Relaxed point defects in SnCaTe2 (I41/amd)

Each is one defect in a periodic cell, named by the atoms that it adds and removes. Nearby atoms may have rearranged, and its site needn't be the most stable one. Unless it was free, the lattice is the bulk crystal's, which may come from another functional.

Te in place of one Ca atom (Ca31Sn32Te65, charge +2), relaxed in r2SCAN+rVV10:
128
Lattice="12.6891 12.6891 0 -12.6891 12.6891 0 0 12.6891 12.7734" pbc="T T T"
Te -0.006 3.156 0.018
Ca 3.172 3.178 0.002
Te -3.17 6.341 0.007
Te 3.172 6.345 0.002
Sn -0.027 6.354 0.033
Te -6.351 9.516 0.002
Ca -3.184 9.504 0
Te -0.013 9.519 0.022
Te 6.336 9.518 0.006
Ca 9.506 9.514 0.003
Sn -6.38 12.693 0.042
Sn -0.06 12.697 0.038
Sn 6.316 12.693 0.045
Te 9.537 12.687 0.002
Te -6.352 15.858 0.004
Ca -3.183 15.872 0.003
Te -0.011 15.857 0.025
Te 6.338 15.857 0.008
Ca 9.508 15.861 0.006
Sn -6.37 19.038 0.043
Te -3.17 19.036 0.006
Sn -0.026 19.033 0.033
Te 3.172 19.033 0.004
Sn 6.318 19.036 0.041
Te -0.008 22.216 0.016
Ca 3.171 22.199 0
Sn -0.011 25.382 0.029
Sn 0.023 3.206 3.135
Sn -6.324 9.505 3.134
Sn 0.026 9.509 3.149
Sn 6.37 9.502 3.136
Te 0.008 12.689 3.123
Sn -6.322 15.866 3.137
Sn 6.371 15.866 3.137
Sn 0.026 22.164 3.131
Ca -3.169 6.34 3.187
Te 0.01 6.338 3.201
Te -3.172 9.516 3.185
Te 3.17 9.519 3.182
Ca -9.503 12.688 3.159
Te -6.348 12.689 3.188
Ca -3.177 12.686 3.19
Ca 3.183 12.689 3.178
Te 6.35 12.689 3.191
Ca 9.504 12.689 3.165
Te -9.519 15.859 3.187
Te -3.171 15.855 3.188
Sn 0.028 15.86 3.151
Te 3.168 15.86 3.185
Te 9.514 15.86 3.189
Ca -9.506 19.031 3.184
Te -6.337 19.033 3.188
Ca -3.17 19.035 3.186
Te 0.008 19.039 3.2
Ca 3.181 19.035 3.186
Te 6.352 19.034 3.187
Te -3.173 22.209 3.188
Te 3.171 22.206 3.187
Te -0.011 25.378 3.223
Ca -0.006 6.405 6.395
Te 0.002 9.539 6.398
Sn 3.151 9.528 6.419
Ca -6.316 12.689 6.386
Te -3.171 12.684 6.401
Ca -0.004 12.689 6.389
Te 3.159 12.692 6.391
Ca 6.302 12.69 6.378
Te -6.359 15.85 6.391
Te 0.003 15.838 6.399
Te 6.367 15.85 6.391
Sn -9.514 15.895 6.425
Sn -3.195 15.855 6.424
Sn 3.152 15.854 6.424
Sn 9.481 15.902 6.428
Te -9.54 19.024 6.391
Ca -6.35 19.034 6.389
Te -3.161 19.041 6.393
Ca -0.003 18.972 6.393
Te 3.149 19.046 6.392
Ca 6.339 19.033 6.389
Te 9.527 19.019 6.393
Te -6.321 22.219 6.39
Sn -3.205 22.171 6.425
Sn 3.174 22.179 6.426
Te 6.329 22.218 6.389
Sn 9.49 22.22 6.421
Te 0.008 22.26 6.412
Te -3.047 25.373 6.38
Te -0.014 25.378 6.355
Te 3.041 25.381 6.357
Te 0.005 28.496 6.414
Sn -9.478 25.374 9.546
Te 0.032 25.378 9.514
Sn -3.157 12.683 9.563
Te 0.007 12.689 9.637
Ca -6.337 15.864 9.578
Te -3.155 15.859 9.57
Ca 0.012 15.87 9.586
Te 3.185 15.863 9.566
Sn -9.483 19.027 9.557
Te -6.343 19.033 9.57
Sn -3.154 19.029 9.56
Te -0.001 19.037 9.574
Sn 3.206 19.033 9.558
Te 6.346 19.034 9.572
Te -9.506 22.211 9.563
Ca -6.329 22.201 9.573
Te -3.152 22.206 9.572
Ca 0.015 22.189 9.604
Te 3.183 22.211 9.57
Ca 6.353 22.202 9.576
Te 9.533 22.205 9.567
Te -6.317 25.379 9.553
Sn -3.165 25.37 9.573
Sn 3.222 25.376 9.577
Te 6.348 25.377 9.557
Te -3.153 28.545 9.575
Ca -6.329 28.556 9.576
Ca 0.013 28.567 9.605
Te 3.183 28.554 9.569
Sn -3.154 31.716 9.561
Te 0 31.72 9.574
Ca 0.01 34.886 9.585
Ca 3.168 22.201 12.771
Te -9.528 25.378 12.753
Te -3.169 25.378 12.77
Te 3.168 25.378 12.752
Ca 3.17 28.555 12.772
